Relaxed structures from a DFT study of a C dangling bond (backed by three Si) near the interface of Al2O3 on 4H-SiC(0001)

They can include metastable forms and reference structures, such as a clean host or a free molecule. Learned potentials proposed many of the starting structures, and made any amorphous part.

A reaction's end (Al50C75H5O81Si75, charge +1), relaxed in r2SCAN:
286
Lattice="11.0974 0 0 -0.4268 11.0892 0 0.2194 0.2714 24.2736" pbc="T T T"
C 8.162 0.78 0.118
C 10.306 3.05 0.215
C 7.302 3.72 0.206
C 4.264 4.424 0.169
C 6.478 6.636 0.218
C 0.439 8.219 0.199
C 5.572 9.608 0.175
C 0.044 0.072 0.289
C 5.163 1.499 0.308
C 9.587 6.028 0.306
C 3.413 7.503 0.269
C 8.655 8.906 0.259
C 2.583 10.47 0.279
C 2.2 2.322 0.369
C 1.265 5.22 0.371
Si 6.471 0.246 0.803
Si 8.593 2.487 0.799
Si 5.575 3.245 0.844
Si 4.708 6.174 0.765
Si 6.876 8.395 0.798
Si 0.452 1.815 0.885
Si 7.58 5.372 0.946
Si 1.689 7.009 0.866
Si 3.909 9.196 0.901
Si 0.875 9.899 0.888
Si 8.986 10.675 0.859
Si 3.48 1.06 0.981
Si 2.622 4.038 1
Si 9.926 7.757 0.994
Si 10.704 4.668 1.062
C 6.458 0.283 2.721
C 8.589 2.506 2.723
C 5.593 3.257 2.745
C 4.726 6.214 2.7
C 6.895 8.426 2.711
C 3.464 1.049 2.824
C 0.482 1.791 2.776
C 2.607 4.014 2.843
C 7.745 5.463 2.773
C 1.74 6.957 2.769
C 9.876 7.698 2.834
C 3.88 9.193 2.773
C 0.908 9.917 2.777
C 9.013 10.656 2.755
C 10.703 4.729 2.876
Si 1.75 0.548 3.424
Si 9.861 1.288 3.4
Si 6.881 2.012 3.37
Si 3.901 2.777 3.439
Si 8.994 4.209 3.441
Si 5.997 4.982 3.392
Si 3.035 5.748 3.418
Si 8.156 7.209 3.408
Si 5.173 7.939 3.363
Si 2.179 8.682 3.415
Si 10.295 9.437 3.425
Si 7.306 10.153 3.382
Si 4.334 10.899 3.416
Si 0.904 3.496 3.465
Si 0.055 6.469 3.461
C 1.753 0.548 5.308
C 9.863 1.292 5.295
C 6.876 2.02 5.273
C 3.896 2.77 5.316
C 0.904 3.502 5.334
C 8.999 4.236 5.316
C 6.019 4.99 5.28
C 3.039 5.734 5.306
C 0.051 6.462 5.332
C 8.153 7.201 5.293
C 5.171 7.94 5.268
C 2.182 8.678 5.304
C 10.293 9.43 5.306
C 7.304 10.153 5.278
C 4.32 10.898 5.299
Si 6.453 0.295 5.919
Si 3.464 1.04 5.932
Si 0.474 1.775 5.944
Si 8.573 2.512 5.934
Si 5.608 3.26 5.924
Si 2.615 4.005 5.944
Si 7.725 5.479 5.93
Si 4.745 6.224 5.928
Si 9.862 7.702 5.934
Si 6.872 8.434 5.923
Si 3.893 9.171 5.928
Si 0.905 9.91 5.938
Si 9.006 10.656 5.926
Si 10.715 4.734 5.952
Si 1.76 6.957 5.95
C 6.445 0.294 7.801
C 3.464 1.042 7.811
C 0.479 1.774 7.822
C 8.571 2.516 7.818
C 5.611 3.268 7.806
C 2.615 4 7.824
C 10.715 4.733 7.828
C 7.734 5.485 7.807
C 4.748 6.221 7.814
C 1.758 6.948 7.829
C 9.863 7.704 7.806
C 6.87 8.433 7.808
C 3.889 9.172 7.819
C 0.908 9.902 7.818
C 9.005 10.657 7.806
Si 8.139 0.787 8.446
Si 5.176 1.538 8.431
Si 10.283 2.999 8.446
Si 4.327 4.495 8.446
Si 8.576 8.931 8.446
Si 10.722 11.131 8.443
Si 2.192 2.273 8.453
Si 7.312 3.776 8.461
Si 1.329 5.222 8.465
Si 9.438 5.985 8.452
Si 6.458 6.707 8.463
Si 3.465 7.448 8.461
Si 0.473 8.176 8.458
Si 5.595 9.66 8.465
Si 2.61 10.411 8.459
C 8.118 0.782 10.339
C 5.176 1.552 10.3
C 10.27 2.987 10.325
C 4.327 4.488 10.339
C 9.455 6.001 10.321
C 6.465 6.703 10.348
C 8.571 8.938 10.322
C 10.726 11.117 10.324
C 2.197 2.28 10.361
C 7.321 3.797 10.374
C 1.328 5.205 10.367
C 3.455 7.442 10.357
C 0.481 8.163 10.35
C 5.584 9.654 10.369
C 2.609 10.423 10.361
Si 0.474 1.762 10.912
Si 8.552 2.503 10.905
Si 5.62 3.268 10.928
Si 8.995 10.656 10.916
Si 6.404 0.295 10.985
Si 3.488 1.065 10.965
Si 2.623 4.003 10.953
Si 10.69 4.728 10.951
Si 7.785 5.541 11.043
Si 4.762 6.219 10.955
Si 1.75 6.919 10.972
Si 9.855 7.723 10.969
Si 6.872 8.423 11.005
Si 3.876 9.164 10.965
Si 0.905 9.883 10.959
H 0.505 1.715 12.386
H 4.728 6.191 12.447
O 10.586 4.677 12.535
O 6.18 0.347 12.616
O 3.631 1.156 12.642
O 8.43 2.447 12.566
O 5.608 3.2 12.599
O 2.772 4.019 12.633
O 1.831 6.871 12.636
O 9.745 7.901 12.622
O 6.908 8.288 12.604
O 3.752 9.255 12.618
O 0.886 9.687 12.604
O 9.071 10.74 12.55
O 8.006 5.701 12.676
Al 4.248 10.83 13.479
Al 4.012 2.912 13.566
Al 8.113 7.435 13.565
Al 9.352 4.127 13.664
Al 2.005 8.491 13.68
Al 10.166 9.444 13.695
Al 9.566 1.06 13.754
Al 6.904 2.371 13.758
Al 2.551 5.437 13.927
O 10.324 2.638 14.137
O 10.488 11.136 14.41
O 7.963 1.036 14.61
O 5.143 1.962 14.639
O 7.736 3.778 14.599
O 8.696 8.921 14.623
O 2.712 10.155 14.604
O 3.934 4.41 14.727
O 2.874 7.1 14.731
O 0.465 8.755 14.777
O 2.041 1.708 14.879
Al 1.102 11.084 14.866
O 1.264 4.572 14.96
Al 0.705 2.824 15.052
O 9.757 5.249 15.058
O 5.151 10.472 15.14
O 7.614 6.833 15.246
Al 7.933 5.148 15.732
Al 6.688 11.184 15.779
Al 0.136 5.511 15.975
Al 3.821 9.628 16.066
Al 4.742 1.389 16.244
Al 8.144 8.389 16.221
Al 4.441 4.413 16.412
Al 2.843 7.177 16.487
O 10.955 2.401 16.632
O 0.98 6.899 16.646
Al 0.374 8.626 16.599
O 0.588 10.691 16.613
O 6.231 4.401 16.759
O 4.533 8.017 16.82
O 6.398 1.384 16.898
O 2.311 8.896 16.857
O 7.366 10.019 16.905
O 3.469 11.137 17.029
O 4.057 2.792 17.129
O 9.701 8.461 17.155
O 8.872 5.066 17.327
O 3.257 5.551 17.268
Al 0.229 0.952 17.552
O 0.335 4.715 17.635
Al 6.849 2.957 17.676
Al 10.029 3.578 17.743
O 7.293 7.451 17.728
Al 1.919 10.461 17.852
O 8.525 2.622 18.078
Al 5.627 7.785 18.197
O 1.836 1.123 18.381
Al 1.869 5.19 18.398
Al 8.646 6.481 18.365
Al 3.279 2.133 18.565
O 0.573 9.084 18.621
O 9.661 11.227 18.551
Al 7.117 10.317 18.685
O 5.542 9.484 18.894
Al 9.893 9.082 18.964
O 10.619 2.63 19.236
O 2.382 3.577 19.195
Al 9.147 1.471 19.393
O 6.168 3.46 19.351
O 9.819 7.25 19.435
O 2.689 10.016 19.351
O 4.596 1.198 19.473
O 5.357 6.458 19.511
O 7.363 0.816 19.566
O 8.187 9.31 19.619
O 1.681 6.448 19.682
Al 4.303 10.481 19.66
O 8.138 5.513 19.782
Al 1.779 8.435 19.819
Al 6.474 5.114 19.926
Al 1.017 2.838 20.084
Al 5.929 2.041 20.436
O 3.376 8.137 20.596
Al 9.432 6.296 20.929
O 1.513 1.376 21.041
Al 4.411 6.889 21.035
O 10.203 9.699 20.979
O 9.617 1.171 21.204
O 0.677 4.179 21.175
Al 1.499 5.819 21.416
Al 8.507 9.186 21.408
O 4.51 10.337 21.43
Al 11.156 0.276 21.48
O 1.371 9.112 21.506
O 4.427 2.559 21.604
O 3.41 5.475 21.602
O 8.274 7.391 21.736
O 7.205 2.34 21.794
O 6.436 5.139 21.778
O 11.019 6.863 21.758
O 5.707 7.88 21.854
Al 3.027 9.339 22.028
O 7.263 10.36 21.97
Al 2.99 1.442 22.112
O 9.252 4.701 22.051
Al 8.257 0.94 22.373
Al 7.651 3.952 22.501
Al 6.851 6.778 22.545
Al -0.012 8.583 22.502
Al 5.744 9.604 22.478
Al 3.932 4.062 22.602
Al 10.853 4.151 22.713
O 2.756 10.965 23.033
O 0.381 0.323 23.14
O 3.503 8.047 23.122
O 9.348 9.148 23.127
O 2.595 2.816 23.169
O 1.214 5.24 23.22
H 5.355 1.766 23.488
H 10.44 6.367 23.669
H 8.952 6.25 23.88

A reaction's end (Al50C75H5O81Si75, charge +1), relaxed in r2SCAN:
286
Lattice="11.0974 0 0 -0.4268 11.0892 0 0.2194 0.2714 24.2736" pbc="T T T"
C 8.169 0.768 0.115
C 10.309 3.032 0.205
C 7.308 3.727 0.21
C 4.305 4.426 0.166
C 6.478 6.65 0.212
C 0.439 8.191 0.192
C 5.596 9.627 0.17
C 0.051 0.077 0.285
C 5.169 1.503 0.31
C 1.486 5.298 0.273
C 3.482 7.545 0.265
C 8.68 8.891 0.258
C 2.584 10.47 0.27
C 2.207 2.331 0.363
C 9.426 5.959 0.423
Si 6.478 0.251 0.802
Si 8.558 2.47 0.794
Si 5.607 3.25 0.843
Si 4.745 6.185 0.764
Si 1.78 7.098 0.844
Si 6.89 8.394 0.79
Si 0.465 1.81 0.893
Si 7.675 5.436 0.91
Si 3.943 9.227 0.898
Si 0.869 9.889 0.876
Si 8.996 10.661 0.857
Si 3.486 1.059 0.977
Si 2.693 4.021 0.998
H 0.673 5.398 1.032
Si 9.918 7.686 0.987
Si 10.368 4.58 1.131
C 6.458 0.282 2.722
C 8.583 2.502 2.726
C 5.59 3.255 2.749
C 4.726 6.215 2.7
C 1.743 6.952 2.748
C 6.897 8.425 2.709
C 3.461 1.047 2.82
C 0.48 1.786 2.777
C 2.603 4.016 2.836
C 7.712 5.455 2.792
C 9.87 7.689 2.834
C 3.883 9.195 2.771
C 0.905 9.911 2.768
C 9.013 10.652 2.752
C 10.679 4.711 2.896
Si 1.749 0.54 3.421
Si 9.857 1.282 3.401
Si 6.872 2.008 3.374
Si 3.901 2.774 3.439
Si 5.997 4.982 3.397
Si 3.04 5.75 3.413
Si 8.146 7.193 3.412
Si 5.177 7.938 3.36
Si 2.179 8.682 3.41
Si 10.291 9.427 3.419
Si 7.306 10.148 3.381
Si 4.334 10.899 3.417
Si 0.901 3.486 3.461
Si 8.946 4.208 3.474
Si 0.047 6.472 3.454
C 1.751 0.543 5.304
C 9.86 1.289 5.295
C 6.872 2.018 5.278
C 3.892 2.767 5.316
C 0.902 3.499 5.329
C 8.991 4.231 5.337
C 6.008 4.985 5.29
C 3.036 5.732 5.302
C 0.051 6.456 5.325
C 8.15 7.197 5.299
C 5.169 7.938 5.268
C 2.18 8.674 5.299
C 10.291 9.425 5.302
C 7.302 10.15 5.278
C 4.318 10.896 5.299
Si 6.451 0.291 5.921
Si 3.461 1.037 5.932
Si 0.472 1.77 5.942
Si 8.568 2.504 5.942
Si 5.603 3.259 5.928
Si 2.613 4.003 5.942
Si 7.713 5.479 5.939
Si 4.742 6.221 5.93
Si 1.758 6.953 5.947
Si 9.859 7.698 5.932
Si 6.87 8.431 5.924
Si 3.892 9.168 5.926
Si 0.902 9.906 5.935
Si 9.004 10.65 5.925
Si 10.713 4.73 5.953
C 6.443 0.29 7.802
C 3.461 1.039 7.81
C 0.477 1.771 7.82
C 8.568 2.511 7.823
C 5.607 3.264 7.81
C 2.613 3.998 7.822
C 10.714 4.73 7.828
C 7.729 5.482 7.813
C 4.744 6.219 7.816
C 1.756 6.945 7.827
C 9.862 7.7 7.805
C 6.867 8.43 7.809
C 3.886 9.169 7.817
C 0.906 9.899 7.815
C 9.004 10.653 7.805
Si 8.137 0.782 8.448
Si 5.174 1.534 8.432
Si 10.281 2.996 8.446
Si 4.324 4.492 8.448
Si 8.574 8.927 8.446
Si 10.72 11.127 8.441
Si 2.19 2.271 8.453
Si 7.308 3.772 8.466
Si 1.327 5.219 8.465
Si 9.436 5.982 8.453
Si 6.454 6.705 8.466
Si 3.462 7.445 8.461
Si 0.471 8.172 8.456
Si 5.593 9.657 8.466
Si 2.608 10.408 8.457
C 8.117 0.778 10.341
C 5.174 1.548 10.302
C 10.269 2.984 10.324
C 4.325 4.485 10.34
C 9.454 5.998 10.321
C 0.48 8.16 10.349
C 8.57 8.934 10.322
C 10.725 11.114 10.322
C 2.196 2.276 10.36
C 7.319 3.794 10.377
C 1.326 5.202 10.366
C 6.462 6.7 10.351
C 3.452 7.439 10.357
C 5.582 9.651 10.37
C 2.607 10.42 10.36
Si 0.473 1.758 10.911
Si 8.552 2.5 10.906
Si 5.618 3.264 10.931
Si 8.995 10.653 10.917
Si 6.402 0.291 10.986
Si 3.486 1.062 10.965
Si 2.622 4 10.954
Si 10.689 4.725 10.95
Si 7.784 5.538 11.044
Si 4.759 6.216 10.957
Si 1.748 6.916 10.972
Si 9.855 7.72 10.968
Si 6.87 8.42 11.006
Si 3.874 9.161 10.965
Si 0.904 9.88 10.957
H 0.503 1.712 12.386
H 4.723 6.189 12.448
O 10.586 4.67 12.534
O 6.18 0.344 12.616
O 3.629 1.15 12.642
O 8.434 2.444 12.567
O 5.606 3.194 12.602
O 2.77 4.014 12.634
O 1.831 6.869 12.635
O 9.747 7.898 12.621
O 6.908 8.288 12.605
O 3.75 9.252 12.618
O 0.887 9.687 12.602
O 9.075 10.738 12.55
O 8.005 5.702 12.676
Al 4.25 10.827 13.482
Al 4.007 2.903 13.569
Al 8.115 7.435 13.565
Al 9.354 4.121 13.665
Al 2.012 8.489 13.677
Al 10.172 9.442 13.694
Al 9.568 1.056 13.756
Al 6.904 2.367 13.758
Al 2.555 5.434 13.926
O 10.326 2.634 14.143
O 10.493 11.134 14.41
O 7.964 1.035 14.609
O 5.14 1.952 14.641
O 7.737 3.776 14.597
O 8.701 8.921 14.62
O 2.719 10.155 14.604
O 3.935 4.404 14.727
O 2.882 7.097 14.727
O 0.473 8.752 14.773
O 2.045 1.708 14.877
Al 1.109 11.081 14.861
O 1.266 4.571 14.959
Al 0.709 2.824 15.055
O 9.759 5.249 15.053
O 5.159 10.461 15.136
O 7.618 6.834 15.245
Al 7.935 5.148 15.727
Al 6.689 11.183 15.778
Al 0.137 5.513 15.971
Al 3.83 9.623 16.066
Al 8.15 8.393 16.22
Al 4.741 1.39 16.251
Al 4.444 4.41 16.411
Al 2.85 7.174 16.484
O 10.966 2.403 16.64
O 0.986 6.899 16.64
Al 0.383 8.626 16.595
O 0.599 10.684 16.607
O 6.233 4.398 16.755
O 4.54 8.011 16.82
O 6.4 1.384 16.898
O 2.321 8.893 16.858
O 7.374 10.023 16.904
O 3.479 11.129 17.032
O 4.053 2.791 17.135
O 9.711 8.469 17.149
O 8.874 5.064 17.321
O 3.26 5.547 17.265
Al 0.24 0.944 17.54
O 0.337 4.72 17.63
Al 6.856 2.957 17.674
Al 10.033 3.581 17.747
O 7.3 7.455 17.725
Al 1.927 10.458 17.854
O 8.531 2.618 18.07
Al 5.633 7.785 18.197
O 1.842 1.118 18.373
Al 1.872 5.189 18.39
Al 8.648 6.479 18.356
O 9.673 11.244 18.549
Al 3.274 2.136 18.574
O 0.584 9.081 18.619
Al 7.125 10.32 18.683
O 5.549 9.486 18.89
Al 9.904 9.075 18.961
O 2.372 3.58 19.203
O 10.609 2.668 19.263
O 6.175 3.459 19.349
Al 9.155 1.479 19.394
O 9.827 7.244 19.419
O 2.692 10.021 19.362
O 4.598 1.202 19.474
O 5.365 6.455 19.509
O 7.367 0.82 19.564
O 8.201 9.315 19.612
O 1.695 6.448 19.673
Al 4.312 10.484 19.657
O 8.143 5.51 19.773
Al 1.792 8.429 19.816
Al 6.481 5.113 19.929
Al 1.009 2.856 20.11
Al 5.941 2.038 20.431
O 3.395 8.136 20.589
Al 9.435 6.289 20.912
O 1.518 1.38 21.036
Al 4.436 6.895 21.041
O 10.221 9.694 20.969
O 9.621 1.161 21.2
O 0.706 4.188 21.224
Al 1.516 5.83 21.404
Al 8.523 9.187 21.402
O 4.524 10.34 21.427
Al 11.161 0.271 21.479
O 1.382 9.071 21.516
O 4.436 2.564 21.602
O 3.418 5.487 21.617
O 11.022 6.831 21.738
O 8.293 7.396 21.717
O 7.209 2.338 21.793
O 6.444 5.142 21.779
O 5.738 7.881 21.843
O 9.253 4.691 22.03
Al 3.039 9.346 22.016
O 7.277 10.356 21.967
Al 2.992 1.454 22.109
Al 8.262 0.938 22.366
Al 7.654 3.952 22.509
Al -0.008 8.531 22.501
Al 5.757 9.6 22.475
Al 3.968 4.066 22.598
Al 6.887 6.784 22.554
Al 10.848 4.227 22.738
O 2.757 10.971 23.023
O 0.385 0.374 23.137
O 3.551 8.071 23.116
O 9.372 9.144 23.121
O 2.603 2.834 23.166
O 1.212 5.308 23.257
H 5.365 1.767 23.489
H 9.68 6.234 23.609

A reaction's end (Al50C75H5O81Si75, charge +1), relaxed in r2SCAN:
286
Lattice="11.0974 0 0 -0.4268 11.0892 0 0.2194 0.2714 24.2736" pbc="T T T"
C 8.171 0.778 0.117
C 10.315 3.066 0.205
C 7.302 3.725 0.203
C 4.276 4.423 0.17
C 6.479 6.639 0.217
C 5.573 9.616 0.174
C 0.04 0.075 0.274
C 5.174 1.505 0.307
C 3.438 7.501 0.271
C 0.444 8.2 0.32
C 8.648 8.901 0.256
C 2.603 10.479 0.262
C 2.209 2.32 0.361
C 1.285 5.208 0.362
C 9.438 5.937 0.405
Si 6.478 0.252 0.804
Si 8.595 2.504 0.787
Si 5.601 3.254 0.84
Si 4.742 6.168 0.764
Si 6.859 8.384 0.796
Si 0.451 1.834 0.862
Si 7.705 5.417 0.9
Si 1.766 6.941 0.877
Si 3.92 9.196 0.902
Si 0.907 9.988 0.89
Si 8.985 10.671 0.86
Si 3.497 1.072 0.978
Si 2.638 4.03 0.996
Si 10.698 4.715 1.047
Si 9.777 7.635 0.985
H 0.333 8.236 1.432
C 6.46 0.283 2.721
C 8.591 2.507 2.718
C 5.595 3.254 2.745
C 4.727 6.211 2.702
C 6.893 8.423 2.712
C 3.466 1.046 2.82
C 0.482 1.785 2.76
C 2.61 4.009 2.841
C 7.722 5.454 2.783
C 1.745 6.947 2.773
C 9.862 7.684 2.831
C 3.884 9.192 2.772
C 0.911 9.919 2.771
C 9.01 10.653 2.751
C 10.707 4.722 2.873
Si 1.752 0.555 3.425
Si 9.859 1.291 3.392
Si 6.884 2.014 3.366
Si 3.907 2.776 3.437
Si 8.985 4.217 3.433
Si 6.008 4.979 3.391
Si 3.045 5.738 3.424
Si 8.137 7.184 3.418
Si 5.175 7.932 3.364
Si 2.19 8.68 3.417
Si 10.281 9.434 3.421
Si 7.303 10.148 3.381
Si 4.338 10.899 3.415
Si 0.902 3.493 3.457
Si 0.049 6.451 3.464
C 1.753 0.545 5.305
C 9.864 1.289 5.289
C 6.876 2.018 5.272
C 3.896 2.766 5.315
C 0.905 3.496 5.329
C 9 4.233 5.315
C 6.013 4.984 5.286
C 3.038 5.729 5.309
C 0.05 6.459 5.331
C 8.15 7.197 5.301
C 5.169 7.936 5.27
C 2.182 8.675 5.301
C 10.293 9.425 5.299
C 7.303 10.149 5.277
C 4.32 10.895 5.298
Si 6.454 0.294 5.918
Si 3.465 1.037 5.931
Si 0.473 1.772 5.941
Si 8.574 2.51 5.93
Si 5.607 3.258 5.924
Si 2.615 3.998 5.942
Si 10.713 4.728 5.948
Si 7.721 5.472 5.93
Si 4.746 6.218 5.931
Si 1.759 6.952 5.949
Si 9.859 7.697 5.933
Si 6.87 8.431 5.925
Si 3.894 9.168 5.927
Si 0.904 9.907 5.935
Si 9.005 10.653 5.921
C 6.444 0.29 7.8
C 3.463 1.038 7.809
C 0.479 1.77 7.82
C 8.571 2.512 7.816
C 5.61 3.263 7.808
C 2.614 3.996 7.823
C 10.716 4.73 7.826
C 7.733 5.481 7.808
C 4.747 6.219 7.816
C 1.758 6.945 7.828
C 9.862 7.701 7.805
C 6.869 8.431 7.809
C 3.887 9.169 7.818
C 0.907 9.899 7.814
C 9.005 10.653 7.803
Si 8.139 0.784 8.444
Si 5.176 1.535 8.43
Si 10.282 2.996 8.443
Si 4.326 4.491 8.446
Si 9.438 5.981 8.45
Si 8.575 8.927 8.444
Si 10.721 11.127 8.439
Si 2.191 2.27 8.451
Si 7.311 3.772 8.46
Si 1.329 5.218 8.463
Si 6.457 6.704 8.463
Si 3.464 7.445 8.461
Si 0.472 8.172 8.456
Si 5.594 9.658 8.465
Si 2.609 10.408 8.456
C 8.117 0.778 10.338
C 5.175 1.548 10.3
C 10.27 2.984 10.322
C 4.326 4.485 10.339
C 9.455 5.998 10.319
C 6.464 6.699 10.348
C 0.481 8.16 10.348
C 8.571 8.935 10.32
C 10.725 11.114 10.32
C 2.196 2.276 10.359
C 7.321 3.793 10.374
C 1.328 5.202 10.365
C 3.454 7.44 10.357
C 5.582 9.651 10.37
C 2.608 10.42 10.36
Si 0.473 1.759 10.909
Si 8.553 2.5 10.903
Si 5.62 3.264 10.927
Si 10.69 4.725 10.948
Si 8.995 10.653 10.914
Si 6.403 0.292 10.985
Si 3.486 1.063 10.963
Si 2.622 4 10.952
Si 7.785 5.537 11.041
Si 4.761 6.215 10.955
Si 1.749 6.916 10.97
Si 9.855 7.719 10.966
Si 6.871 8.42 11.004
Si 3.874 9.161 10.965
Si 0.904 9.88 10.955
H 0.503 1.711 12.384
H 4.728 6.188 12.447
O 10.588 4.67 12.532
O 9.075 10.738 12.548
O 6.179 0.346 12.617
O 3.628 1.153 12.642
O 8.433 2.443 12.565
O 5.607 3.195 12.599
O 2.77 4.016 12.633
O 1.831 6.869 12.635
O 9.747 7.897 12.619
O 6.908 8.286 12.603
O 3.747 9.254 12.62
O 0.885 9.687 12.601
O 8.008 5.698 12.674
Al 4.246 10.831 13.48
Al 4.011 2.909 13.565
Al 8.116 7.432 13.56
Al 9.352 4.122 13.659
Al 2.01 8.49 13.674
Al 10.168 9.444 13.689
Al 9.566 1.058 13.752
Al 6.903 2.366 13.753
Al 2.549 5.435 13.925
O 10.323 2.634 14.139
O 10.486 11.133 14.413
O 7.962 1.034 14.607
O 5.138 1.957 14.64
O 7.734 3.774 14.594
O 8.698 8.919 14.616
O 2.712 10.153 14.609
O 3.931 4.407 14.727
O 2.873 7.098 14.73
O 0.47 8.759 14.773
O 2.039 1.7 14.884
Al 1.1 11.076 14.869
O 1.263 4.568 14.961
Al 0.706 2.821 15.053
O 9.756 5.248 15.051
O 5.147 10.472 15.142
O 7.614 6.832 15.241
Al 7.932 5.146 15.721
Al 6.684 11.186 15.775
Al 0.133 5.509 15.972
Al 3.819 9.624 16.069
Al 4.736 1.383 16.247
Al 8.144 8.39 16.213
Al 4.436 4.409 16.412
Al 2.841 7.173 16.487
O 10.958 2.4 16.636
O 0.975 6.899 16.64
Al 0.377 8.627 16.59
O 0.59 10.684 16.619
O 6.226 4.399 16.754
O 4.532 8.013 16.817
O 6.395 1.383 16.899
O 2.31 8.892 16.869
O 7.364 10.02 16.899
O 3.471 11.128 17.043
O 4.05 2.787 17.131
O 9.705 8.473 17.142
O 8.868 5.058 17.315
O 3.251 5.548 17.27
Al 0.233 0.949 17.553
O 0.33 4.717 17.635
Al 6.848 2.958 17.673
Al 10.028 3.576 17.742
O 7.293 7.453 17.72
Al 1.917 10.455 17.866
O 8.524 2.618 18.075
Al 5.626 7.783 18.193
O 1.836 1.118 18.386
Al 1.864 5.19 18.401
Al 8.632 6.466 18.355
Al 3.274 2.134 18.571
O 0.57 9.08 18.637
O 9.668 11.231 18.556
Al 7.107 10.324 18.673
Al 9.885 9.067 18.939
O 5.535 9.485 18.889
O 10.614 2.637 19.243
O 2.374 3.577 19.2
O 6.162 3.459 19.345
Al 9.145 1.472 19.392
O 9.81 7.24 19.415
O 2.672 10.022 19.382
O 4.59 1.197 19.48
O 5.355 6.462 19.508
O 7.361 0.816 19.562
O 8.187 9.318 19.599
O 1.676 6.453 19.685
Al 4.298 10.48 19.663
O 8.127 5.501 19.766
Al 1.771 8.424 19.834
Al 6.464 5.111 19.93
Al 1.006 2.852 20.098
Al 5.933 2.043 20.433
O 3.372 8.136 20.604
Al 9.418 6.284 20.913
Al 4.42 6.891 21.039
O 10.197 9.683 20.987
O 1.506 1.385 21.056
O 9.617 1.164 21.204
O 0.67 4.198 21.177
Al 1.501 5.825 21.422
Al 8.483 9.18 21.381
O 4.516 10.332 21.432
Al 11.152 0.278 21.469
O 4.437 2.569 21.597
O 3.416 5.479 21.599
O 1.365 9.077 21.561
O 8.258 7.395 21.691
O 7.207 2.338 21.788
O 6.431 5.141 21.776
O 11.001 6.87 21.754
O 5.708 7.88 21.862
O 9.242 4.696 22.014
Al 3.034 9.337 22.029
O 7.268 10.359 21.97
Al 3.007 1.458 22.101
Al 8.256 0.944 22.376
Al -0.091 8.582 22.443
Al 7.649 3.955 22.509
Al 5.751 9.601 22.482
Al 3.951 4.073 22.603
Al 6.868 6.779 22.559
Al 10.837 4.2 22.718
O 2.763 10.976 23.023
O 3.488 8.041 23.128
O 9.336 9.099 23.129
O -0.059 11.292 23.13
O 2.609 2.823 23.164
O 1.219 5.26 23.212
H 5.367 1.769 23.486
H 9.705 6.264 23.592
